Relaxed structures: Im-3m W(110) on I4/mcm CuAl2(110)

11 cells of W(110) on 4 of CuAl2(110), with [1-15] along [1-13]; the film is strained by +4.7% and −0.1% in the plane and −1.6% along its normal. The learned potential PET-MAD placed the film on the substrate, for up to three pairs of terminations. DFT then relaxed up to 6 Å on each side of the interface, with the rest of the substrate held and the rest of the film rigid, and the same atoms of each slab alone.

The strained slab of Im-3m W(110) alone (W66), relaxed in r2SCAN+rVV10:
66
Lattice="7.1868 4.2355 0 -4.7912 8.4711 0 0 0 24" pbc="T T F"
W 1.526 1.107 6.595
W 3.704 3.417 6.595
W 0.873 3.802 6.595
W -1.958 4.187 6.595
W 5.882 5.727 6.595
W 3.051 6.112 6.595
W 0.219 6.497 6.595
W -2.612 6.882 6.595
W 2.397 8.807 6.595
W -0.434 9.192 6.595
W 1.744 11.503 6.595
W 2.615 2.262 8.694
W -0.216 2.647 8.694
W 4.793 4.572 8.694
W 1.961 4.957 8.694
W -0.87 5.342 8.694
W 4.139 7.267 8.694
W 1.308 7.652 8.694
W -1.523 8.037 8.694
W -4.354 8.422 8.694
W 3.486 9.963 8.694
W 0.655 10.348 8.694
W 1.526 1.107 10.913
W 3.704 3.417 10.913
W 0.873 3.802 10.913
W -1.959 4.187 10.913
W 5.882 5.727 10.913
W 3.05 6.112 10.913
W 0.219 6.497 10.913
W -2.612 6.882 10.913
W 2.397 8.808 10.913
W -0.434 9.193 10.913
W 1.744 11.503 10.913
W 2.614 2.262 13.101
W -0.217 2.647 13.101
W 4.792 4.572 13.101
W 1.961 4.957 13.101
W -0.87 5.342 13.101
W 4.139 7.267 13.101
W 1.308 7.652 13.101
W -1.523 8.037 13.101
W -4.355 8.422 13.101
W 3.485 9.963 13.101
W 0.654 10.348 13.101
W 1.528 1.108 15.302
W 3.706 3.418 15.302
W 0.875 3.803 15.302
W -1.956 4.188 15.302
W 5.884 5.728 15.302
W 3.053 6.113 15.302
W 0.221 6.498 15.302
W -2.61 6.883 15.302
W 2.399 8.809 15.302
W -0.432 9.194 15.302
W 1.746 11.504 15.302
W 2.618 2.264 17.407
W -0.213 2.649 17.407
W 4.796 4.574 17.407
W 1.964 4.959 17.407
W -0.867 5.344 17.407
W 4.142 7.269 17.407
W 1.311 7.654 17.407
W -1.52 8.04 17.407
W -4.351 8.425 17.407
W 3.489 9.965 17.407
W 0.658 10.35 17.407

The interface (Al48Cu24W66), relaxed in r2SCAN+rVV10:
138
Lattice="7.1868 4.2355 0 -4.7912 8.4711 0 0 0 38.4" pbc="T T F"
Al -0.008 0.748 7.291
Al -0.005 3.497 7.289
Al 4.786 3.498 7.289
Al -2.404 4.984 7.291
Al 2.387 4.984 7.291
Al -2.401 7.733 7.289
Al 2.391 7.733 7.289
Al -0.008 9.219 7.291
Al 2.391 2.121 8.54
Al -0.004 6.357 8.54
Al 4.787 6.357 8.54
Al 2.391 10.592 8.54
Cu -1.201 4.241 9.425
Cu 1.194 4.24 9.428
Cu 3.59 4.241 9.425
Cu 5.985 4.24 9.428
Cu -3.597 8.476 9.425
Cu -1.202 8.476 9.428
Cu 1.195 8.476 9.425
Cu 3.589 8.476 9.428
Al -0.005 2.123 10.129
Al -2.401 6.359 10.129
Al 2.39 6.359 10.129
Al -0.005 10.594 10.129
Al 2.393 3.469 11.522
Al -0.003 5.017 11.524
Al 4.788 5.017 11.524
Al -0.002 7.705 11.522
Al 4.789 7.704 11.522
Al -2.399 9.252 11.524
Al 2.392 9.252 11.524
Al 2.393 11.94 11.522
Al 0 2.118 12.848
Al -2.396 6.353 12.848
Al 2.396 6.353 12.848
Al 0 10.589 12.848
Cu -1.188 4.203 13.65
Cu 5.972 4.242 13.649
Cu 3.583 4.27 13.649
Cu -3.615 8.488 13.616
Cu -1.199 8.472 13.601
Cu 1.218 8.454 13.616
Cu 3.609 8.467 13.649
Cu 1.197 4.237 13.655
Al 2.402 2.124 14.34
Al -0.007 6.349 14.346
Al 2.395 10.589 14.425
Al 4.79 6.354 14.465
Al -2.433 7.612 15.604
Al 0.035 9.329 15.604
Al 0.006 0.698 15.773
Al 0.006 3.478 15.838
Al 4.766 3.582 15.81
Al -2.372 4.888 15.811
Al 2.388 4.991 15.839
Al 2.388 7.77 15.773
Al 2.309 2.225 17.012
Al 0.086 6.241 17.022
Al 4.791 6.35 17.189
Al 2.395 10.588 17.184
Cu -1.197 8.467 17.478
Cu -3.501 8.434 17.819
Cu 1.107 8.507 17.819
Cu 6.031 4.071 18.017
Cu 3.55 8.632 18.016
Cu -1.195 4.168 18.072
Cu 3.586 4.297 18.07
Cu 1.196 4.232 18.163
Al -2.195 6.436 18.175
Al -0.205 10.502 18.172
Al -0.044 1.951 18.259
Al 2.442 6.514 18.261
W 2.908 2.683 20.245
W -0.526 5.775 20.25
W -1.205 8.465 20.15
W 5.09 5.048 20.274
W -3.435 6.125 20.337
W 4.48 7.646 20.274
W 1.676 8.104 20.333
W -4.085 8.824 20.332
W 1.028 10.804 20.337
W 0.113 3.15 20.443
W 2.268 5.31 20.442
W 4.028 3.824 22.448
W -1.646 4.634 22.449
W -2.288 7.318 22.435
W -0.122 9.611 22.434
W 1.86 1.524 22.457
W -1.001 1.915 22.502
W 1.191 4.229 22.535
W 3.383 6.543 22.502
W 0.523 6.934 22.459
W 2.714 9.226 22.484
W 2.064 11.939 22.484
W 2.938 2.682 24.663
W 0.094 3.07 24.684
W 5.109 4.99 24.67
W 2.288 5.387 24.684
W -0.556 5.776 24.663
W -3.379 6.161 24.664
W 4.459 7.703 24.67
W 1.62 8.079 24.668
W -1.205 8.464 24.652
W -4.029 8.85 24.667
W 0.97 10.767 24.664
W 1.844 1.533 26.866
W -0.987 1.918 26.866
W 4.022 3.844 26.866
W 1.191 4.229 26.866
W -1.64 4.614 26.866
W 3.369 6.539 26.866
W 0.538 6.924 26.866
W -2.293 7.309 26.866
W 2.715 9.234 26.866
W -0.116 9.62 26.866
W 2.062 11.93 26.866
W 2.936 2.69 29.066
W 0.105 3.075 29.066
W 5.114 5 29.066
W 2.282 5.385 29.066
W -0.549 5.77 29.066
W -3.38 6.155 29.066
W 4.46 7.695 29.066
W 1.629 8.08 29.066
W -1.202 8.465 29.066
W -4.033 8.85 29.066
W 0.976 10.776 29.066
W 1.848 1.536 31.172
W -0.983 1.921 31.172
W 4.026 3.846 31.172
W 1.194 4.231 31.172
W -1.637 4.616 31.172
W 3.372 6.541 31.172
W 0.541 6.926 31.172
W -2.29 7.311 31.172
W 2.719 9.237 31.172
W -0.112 9.622 31.172
W 2.066 11.932 31.172
